Relaxed structures: ZnO/Mg0.25Cd0.25Zn0.5O on Cd0.25Zn0.75O(0001)

Each layer is strained to the substrate's lattice, and an alloy is one quasirandom cell.

Bulk Mg0.25Cd0.25Zn0.5O, strained in its (0001) plane (4 Cd, 4 Mg, 16 O and 8 Zn atoms), relaxed in r2SCAN+rVV10:
32
Lattice="6.64 0 0 -3.32 5.7504 0 0 0 10.6761" pbc="T T T"
O 3.481 3.919 0.458
O 5.105 1.018 0.553
O 1.568 0.87 0.672
O -0.097 3.76 0.89
Mg 0.017 1.876 1.339
Cd 3.327 1.949 1.327
Mg -1.674 4.785 1.353
Cd 1.735 4.786 1.389
O -1.713 4.774 3.344
O -0.018 1.887 3.361
O 3.311 1.932 3.521
O 1.667 4.775 3.573
Zn 1.643 0.925 3.981
Zn 4.971 0.96 4.042
Zn -0.048 3.824 3.966
Zn 3.334 3.835 4.116
O 1.771 0.896 5.932
O -0.024 3.97 5.942
O 4.852 0.913 5.997
O 3.318 3.796 6.098
Cd 0.008 1.917 6.642
Zn -1.676 4.816 6.603
Zn 1.653 4.801 6.588
Mg 3.296 1.879 6.66
O -1.754 4.885 8.565
O 1.766 4.866 8.574
O 3.301 1.917 8.664
O 0.024 1.817 8.807
Mg 3.338 3.856 9.185
Zn 4.96 0.962 9.268
Zn 1.683 0.937 9.354
Cd -0.004 3.903 9.377

A superlattice of the two layers (6 Cd, 6 Mg, 48 O and 36 Zn atoms), relaxed in r2SCAN:
96
Lattice="6.64 0 0 -3.32 5.7504 0 0 0 31.1544" pbc="T T T"
O 1.63 0.94 0.623
O -0.037 3.809 0.602
O 4.973 0.955 0.662
O 3.313 3.826 0.679
Zn -0.011 1.912 1.21
Zn 3.294 1.897 1.179
Zn -1.666 4.784 1.209
Zn 1.624 4.774 1.163
O -0.004 1.914 3.187
O 3.307 1.907 3.167
O -1.662 4.789 3.187
O 1.644 4.783 3.155
Zn 4.969 0.948 3.71
Zn 1.655 0.955 3.738
Zn -0.004 3.83 3.739
Zn 3.307 3.828 3.706
O 1.656 0.955 5.718
O 4.974 0.953 5.696
O -0.004 3.831 5.718
O 3.313 3.83 5.693
Zn -0.01 1.91 6.255
Zn 3.32 1.917 6.253
Zn -1.671 4.785 6.255
Zn 1.66 4.791 6.258
O -0.007 1.912 8.238
O 3.321 1.918 8.238
O -1.667 4.787 8.239
O 1.662 4.792 8.241
Zn 1.659 0.957 8.778
Zn 4.975 0.956 8.799
Zn -0.002 3.832 8.779
Zn 3.316 3.83 8.804
O 1.66 0.959 10.759
O 4.976 0.956 10.786
O 0.001 3.833 10.76
O 3.317 3.83 10.792
Zn 0.006 1.919 11.313
Zn 3.31 1.908 11.339
Zn -1.652 4.797 11.312
Zn 1.649 4.787 11.335
O 0.022 1.927 13.289
O 3.311 1.907 13.329
O -1.634 4.807 13.288
O 1.649 4.786 13.326
Zn 5.003 0.969 13.831
Zn 3.342 3.846 13.81
Zn 1.646 0.951 13.896
Zn -0.012 3.823 13.894
O 5.132 1.04 15.785
O 3.469 3.92 15.76
O 1.542 0.892 15.886
O -0.115 3.762 15.883
Mg 0.018 1.927 16.518
Cd 3.324 1.925 16.511
Mg -1.644 4.798 16.493
Cd 1.668 4.785 16.519
O 0.013 1.928 18.535
O -1.656 4.785 18.495
O 3.341 1.939 18.715
O 1.694 4.79 18.727
Zn 1.668 0.936 19.126
Zn 5.008 0.971 19.19
Zn -0.009 3.849 19.156
Zn 3.369 3.854 19.238
O 1.793 0.896 21.088
O -0.001 3.977 21.132
O 4.877 0.917 21.155
O 3.339 3.807 21.237
Zn 1.684 4.808 21.737
Cd 0.035 1.915 21.79
Mg 3.319 1.892 21.775
Zn -1.665 4.819 21.755
O -1.758 4.886 23.723
O 1.78 4.864 23.734
O 3.311 1.928 23.793
O 0.03 1.818 23.965
Mg 3.343 3.857 24.335
Zn 4.961 0.964 24.396
Zn 1.698 0.944 24.479
Cd 0.001 3.907 24.502
O 3.478 3.914 26.291
O 5.09 1.014 26.367
O 1.561 0.871 26.484
O -0.113 3.762 26.702
Mg 0.004 1.877 27.113
Cd 3.317 1.939 27.143
Mg -1.677 4.794 27.161
Cd 1.719 4.782 27.189
O -0.029 1.873 29.128
O -1.712 4.777 29.155
O 3.296 1.904 29.354
O 1.636 4.772 29.39
Zn 1.607 0.928 29.794
Zn 4.982 0.96 29.84
Zn -0.064 3.786 29.758
Zn 3.321 3.828 29.863

A superlattice of the two layers (5 Cd, 5 Mg, 48 O and 38 Zn atoms), relaxed in r2SCAN:
96
Lattice="6.64 0 0 -3.32 5.7504 0 0 0 31.1544" pbc="T T T"
O 3.295 1.892 0.562
O -1.676 4.776 0.598
O 1.634 4.773 0.578
O -0.019 1.901 0.812
Zn 1.671 0.928 1.22
Zn 4.927 0.925 1.205
Zn -0.017 3.849 1.218
Zn 3.296 3.808 1.153
O 1.663 0.942 3.202
O 4.954 0.942 3.191
O -0.011 3.842 3.202
O 3.308 3.824 3.152
Zn -0.013 1.908 3.708
Zn 3.311 1.917 3.754
Zn -1.681 4.778 3.754
Zn 1.658 4.781 3.752
O -0.005 1.913 5.71
O 3.316 1.917 5.739
O -1.669 4.786 5.739
O 1.659 4.787 5.738
Zn 1.651 0.958 6.284
Zn 4.98 0.958 6.287
Zn -0.004 3.825 6.284
Zn 3.315 3.83 6.302
O 1.656 0.957 8.275
O 4.978 0.957 8.277
O -0.003 3.83 8.275
O 3.317 3.831 8.288
Zn -0.003 1.915 8.834
Zn 3.316 1.911 8.835
Zn -1.66 4.792 8.833
Zn 1.654 4.792 8.834
O -0.001 1.917 10.822
O 3.318 1.913 10.824
O -1.659 4.794 10.822
O 1.655 4.794 10.822
Zn 1.656 0.959 11.383
Zn 4.981 0.959 11.381
Zn -0.002 3.832 11.382
Zn 3.318 3.834 11.365
O 3.321 3.837 13.348
O 1.656 0.962 13.373
O 4.987 0.962 13.371
O 0.002 3.832 13.371
Zn 0 1.921 13.949
Zn 3.323 1.926 13.909
Zn -1.665 4.789 13.913
Zn 1.668 4.791 13.915
O 0.008 1.931 15.948
O 3.331 1.942 15.891
O -1.666 4.789 15.898
O 1.684 4.794 15.902
Zn 1.69 0.956 16.439
Zn 4.969 0.958 16.454
Zn 3.328 3.839 16.503
Zn 0.012 3.872 16.462
O 1.81 0.917 18.401
O 4.858 0.918 18.423
O 0.015 3.996 18.44
O 3.33 3.811 18.512
Zn -1.667 4.828 19.034
Cd 0.02 1.918 19.053
Mg 3.326 1.905 19.095
Zn 1.693 4.824 19.052
O -1.755 4.894 21.013
O 1.786 4.874 21.045
O 3.321 1.936 21.106
O 0.033 1.824 21.239
Mg 3.352 3.866 21.64
Zn 4.974 0.975 21.709
Zn 1.695 0.954 21.777
Cd -0.001 3.907 21.796
O 3.488 3.916 23.591
O 5.102 1.028 23.683
O 1.562 0.88 23.792
O -0.107 3.764 24.007
Mg 0.011 1.885 24.451
Cd 3.321 1.947 24.456
Mg -1.673 4.798 24.464
Cd 1.728 4.785 24.48
O -0.02 1.878 26.482
O -1.717 4.773 26.46
O 3.305 1.921 26.671
O 1.66 4.769 26.68
Zn 1.634 0.915 27.114
Zn -0.052 3.818 27.063
Zn 4.974 0.945 27.158
Zn 3.327 3.838 27.218
O 1.753 0.869 29.085
O 4.85 0.887 29.126
O -0.041 3.951 29.051
O 3.305 3.804 29.211
Mg 3.293 1.884 29.724
Zn -1.683 4.779 29.75
Zn 1.63 4.772 29.712
Cd -0.008 1.911 29.772
